Relaxed structures from a DFT study of an O vacancy holding one H in amorphous Ga-Zn oxide (Ga:Zn = 1:1)

They can include metastable forms and reference structures, such as a clean host or a free molecule. Learned potentials proposed many of the starting structures, and made any amorphous part.

A periodic cell (Ga36HO89Zn36, charge +1), relaxed in r2SCAN:
162
Lattice="12.65 0 0 0 12.65 0 0 0 12.65" pbc="T T T"
O 7.87 7.31 0.002
O 5.364 3.507 0.112
O 7.249 10.106 0.199
Zn 10.799 0.132 0.36
O 10.236 9.252 0.355
O 5.689 0.531 0.464
Ga 6.487 8.458 0.547
O 11.172 6.602 0.675
Ga 4.019 12.359 0.663
Ga 9.293 3.138 0.782
Ga 3.894 4.291 0.915
O 4.255 10.544 0.938
Zn 7.142 11.938 0.944
O 10.709 1.952 1.034
Zn 9.522 7.546 1.03
Ga 6.178 2.202 1.123
O 2.587 2.978 1.092
Zn 11.804 9.823 1.231
O 1.095 5.836 1.338
O 1.069 10.588 1.291
O 7.909 2.28 1.737
O 9.691 4.594 1.847
Ga 11.969 5.576 1.987
O 11.35 11.759 1.958
O 3.968 5.683 2.086
Zn 2.803 9.96 2.09
O 3.374 0.284 2.315
O 0.607 1.149 2.311
O 6.176 8.352 2.383
Ga 0.48 11.959 2.42
Ga 2.369 1.801 2.484
Ga 11.708 2.225 2.504
Ga 2.308 6.416 2.547
O 5.282 2.464 2.749
O 12.347 3.915 2.801
O 2.326 8.225 2.815
Zn 5.482 6.621 2.948
O 6.486 11.922 2.874
O 9.103 7.259 2.953
Ga 8.622 5.395 3.093
O 11.643 9.213 3.112
Zn 5.423 10.135 3.078
O 6.761 5.15 3.163
Zn 5.095 0.552 3.314
Zn 10.394 11.05 3.45
O 8.808 10.097 3.608
Zn 8.506 1.92 3.651
O 11.814 6.444 3.671
Ga 10.641 7.865 3.89
Zn 7.705 8.534 3.916
Zn 0.756 9.175 3.88
Ga 6.06 3.627 3.995
O 3.684 10.268 4.019
O 1.01 11.212 4.027
O 9.072 0.149 4.101
O 10.667 2.206 4.076
O 2.27 2.468 4.168
O 1.994 5.631 4.204
Zn 1.046 3.905 4.261
Ga 7.721 11.454 4.31
Zn 3.331 8.439 4.64
Zn 10.956 4.123 4.743
O 9.262 4.879 4.71
O 6.481 9.945 4.725
O 4.654 6.981 4.783
O 7.324 2.751 4.972
O 4.336 0.693 5.116
O 4.626 3.83 5.171
Zn 0.456 6.463 5.25
O 11.116 11.606 5.217
Ga 10.568 0.782 5.323
Ga 3.591 2.347 5.444
Zn 3.537 5.436 5.366
O 1.521 8.258 5.405
O 7.545 7.376 5.455
Zn 3.412 11.512 5.499
Ga 0.31 11.778 5.642
O 12.55 4.43 5.723
O 10.573 8.372 5.666
O 12.515 0.99 5.971
O 7.298 12.092 6.083
Zn 8.422 5.803 6.153
Ga 5.941 6.961 6.165
Zn 5.673 0.374 6.494
Zn 6.262 10.074 6.553
Zn 10.705 10.149 6.556
O 1.937 12.181 6.668
O 9.651 1.236 6.859
Zn 7.199 3.28 6.897
O 6.58 5.327 6.996
O 0.075 10.408 7.031
O 4.716 11.281 7.026
O 2.64 2.494 7.064
Ga 1.231 1.266 7.185
O 3.148 5.597 7.228
O 12.503 6.837 7.191
Zn 0.915 8.55 7.218
Ga 10.735 7.393 7.253
O 9.809 5.869 7.42
O 5.185 8.106 7.392
Ga 8.546 12.492 7.383
O 6.01 1.907 7.56
Zn 12.569 4.852 7.592
O 9.345 10.889 7.643
Ga 2.983 4.048 8.237
Zn 3.453 7.248 8.203
O 6.812 10.053 8.396
Ga 1.084 11.308 8.394
Zn 10.075 2.21 8.527
O 10.289 8.671 8.483
O 8.477 3.449 8.682
O 2.083 8.465 8.709
O 0.703 0.492 8.825
Zn 5.932 5.374 8.822
Ga 4.811 11.051 8.848
O 11.348 3.766 8.865
O 1.284 4.181 8.853
Ga 8.627 9.6 8.861
O 7.941 0.327 9.073
Zn 9.798 4.978 9.086
Ga 6.354 1.231 9.221
O 4.52 4.115 9.215
Ga 5.902 8.487 9.186
O 2.824 11.417 9.252
O 4.881 6.888 9.648
O 7.654 8.068 9.712
O 5.13 12.629 9.71
O 10.588 0.887 9.82
O 0.368 10.373 9.835
Zn 11.26 9.519 9.996
O 4.746 9.672 10.05
H 2.723 10.768 9.987
Ga 0.048 3.742 10.154
Zn 3.379 0.482 10.31
Ga 12.279 0.684 10.406
O 7.102 5.282 10.419
Ga 1.384 8.713 10.443
O 9.432 10.38 10.421
Ga 7.82 3.571 10.463
Zn 9.165 12.474 10.492
O 6.332 2.481 10.554
O 9.868 6.213 10.607
O 3.221 2.317 10.709
Ga 4.671 3.387 10.925
Ga 8.122 6.742 10.911
O 12.284 8.085 10.874
O 0.311 2.246 11.143
O 12.622 5.154 11.3
Ga 4.119 6.753 11.317
O 2.376 7.367 11.335
Ga 11.454 6.569 11.497
O 9.08 3.252 11.664
O 3.552 5.035 11.849
Zn 3.708 9.584 11.817
O 12.287 12.198 11.84
Zn 1.312 11.084 11.957
O 2.634 0.047 12.129
Zn 1.943 2.027 12.137
Zn 1.577 5.797 12.118
Ga 8.976 10.285 12.236
O 4.916 8.01 12.376
O 8.955 12.162 12.488

A periodic cell (Ga36HO89Zn36, charge +1), relaxed in HSE06:
162
Lattice="12.65 0 0 0 12.65 0 0 0 12.65" pbc="T T T"
O 5.356 3.496 0.11
O 7.256 10.099 0.204
Zn 10.797 0.134 0.365
O 10.234 9.247 0.356
O 5.687 0.528 0.472
Ga 6.493 8.454 0.548
O 11.168 6.571 0.666
Ga 4.02 12.36 0.672
Ga 9.282 3.135 0.789
Ga 3.893 4.292 0.909
O 4.25 10.55 0.946
Zn 7.14 11.932 0.941
O 10.702 1.955 1.041
Zn 9.526 7.533 1.027
Ga 6.175 2.2 1.121
O 2.587 2.981 1.092
Zn 11.791 9.829 1.247
O 1.108 5.846 1.336
O 1.065 10.599 1.307
O 7.902 2.263 1.733
O 9.652 4.586 1.851
Ga 11.994 5.592 1.986
O 11.347 11.76 1.966
O 3.967 5.681 2.078
Zn 2.798 9.966 2.095
O 3.374 0.299 2.314
O 0.601 1.152 2.317
O 6.177 8.348 2.38
Ga 0.471 11.963 2.428
Ga 2.362 1.806 2.479
Ga 11.706 2.231 2.501
Ga 2.317 6.419 2.548
O 5.29 2.467 2.746
O 12.336 3.923 2.79
O 2.326 8.225 2.814
O 6.486 11.927 2.881
Zn 5.481 6.619 2.951
O 9.111 7.259 2.954
Ga 8.615 5.4 3.1
O 11.638 9.215 3.121
Zn 5.428 10.136 3.088
O 6.758 5.151 3.172
Zn 5.091 0.561 3.313
Zn 10.392 11.057 3.466
Zn 8.499 1.912 3.648
O 8.805 10.108 3.61
O 11.827 6.46 3.658
Ga 10.642 7.865 3.891
Zn 7.707 8.543 3.914
Zn 0.755 9.183 3.88
Ga 6.056 3.628 3.993
O 3.685 10.265 4.026
O 0.999 11.219 4.032
O 9.073 0.151 4.116
O 10.68 2.199 4.077
O 2.269 2.478 4.157
Zn 1.04 3.915 4.249
O 2 5.631 4.199
Ga 7.72 11.457 4.311
Zn 3.321 8.435 4.637
Zn 10.949 4.114 4.731
O 9.268 4.898 4.712
O 6.487 9.953 4.729
O 4.651 6.979 4.788
O 7.325 2.763 4.964
O 4.337 0.698 5.119
O 4.621 3.82 5.164
Zn 0.456 6.463 5.245
O 11.118 11.614 5.226
Ga 10.571 0.783 5.329
Ga 3.58 2.344 5.436
Zn 3.54 5.432 5.367
O 7.531 7.378 5.447
O 1.514 8.255 5.402
Zn 3.418 11.517 5.505
Ga 0.308 11.782 5.648
O 12.543 4.438 5.711
O 10.569 8.369 5.665
O 12.521 0.987 5.979
O 7.303 12.095 6.085
Zn 8.42 5.819 6.15
Ga 5.938 6.959 6.165
Zn 5.676 0.373 6.494
Zn 6.269 10.083 6.557
Zn 10.709 10.151 6.563
O 1.935 12.179 6.668
O 9.661 1.224 6.867
Zn 7.171 3.283 6.891
O 6.576 5.328 6.996
O 0.082 10.411 7.028
O 4.722 11.28 7.032
O 2.636 2.488 7.057
Ga 1.236 1.255 7.188
O 3.153 5.592 7.23
O 12.492 6.836 7.187
Ga 10.731 7.394 7.25
Zn 0.911 8.543 7.217
O 9.79 5.89 7.431
O 5.193 8.096 7.397
Ga 8.55 12.487 7.384
O 6.013 1.898 7.568
Zn 12.566 4.849 7.581
O 9.345 10.887 7.647
Ga 2.982 4.046 8.232
Zn 3.461 7.246 8.211
O 6.827 10.04 8.393
Ga 1.074 11.307 8.398
Zn 10.072 2.208 8.535
O 10.289 8.675 8.474
O 8.479 3.446 8.697
O 2.077 8.453 8.707
O 0.696 0.486 8.821
O 1.284 4.171 8.837
Zn 5.928 5.375 8.829
Ga 4.804 11.051 8.848
O 11.351 3.772 8.861
Ga 8.632 9.595 8.863
O 7.942 0.321 9.071
Zn 9.794 4.976 9.08
Ga 6.361 1.226 9.226
O 4.511 4.117 9.217
Ga 5.911 8.488 9.182
O 2.82 11.415 9.247
O 4.887 6.893 9.654
O 7.656 8.066 9.716
O 5.135 12.624 9.702
O 10.59 0.889 9.831
O 0.359 10.359 9.821
Zn 11.26 9.5 9.995
O 4.753 9.672 10.037
H 2.717 10.761 9.971
Ga 0.052 3.747 10.142
Zn 3.397 0.473 10.325
Ga 12.28 0.69 10.406
O 7.111 5.282 10.415
Ga 1.384 8.713 10.44
O 9.43 10.366 10.425
O 6.329 2.484 10.546
Ga 7.817 3.57 10.468
Zn 9.171 12.457 10.483
O 9.868 6.211 10.608
O 3.23 2.312 10.707
Ga 4.671 3.385 10.921
Ga 8.125 6.74 10.91
O 12.289 8.075 10.88
O 0.32 2.253 11.125
O 12.636 5.159 11.283
Ga 4.124 6.759 11.318
O 2.385 7.368 11.327
Ga 11.455 6.558 11.491
O 9.059 3.254 11.679
Zn 3.718 9.584 11.817
O 12.293 12.21 11.838
O 3.564 5.043 11.851
Zn 1.316 11.092 11.97
O 2.647 0.056 12.136
Zn 1.949 2.032 12.128
Zn 1.582 5.807 12.112
Ga 8.978 10.277 12.237
O 4.926 8.01 12.372
O 8.962 12.149 12.483
O 7.871 7.311 12.646
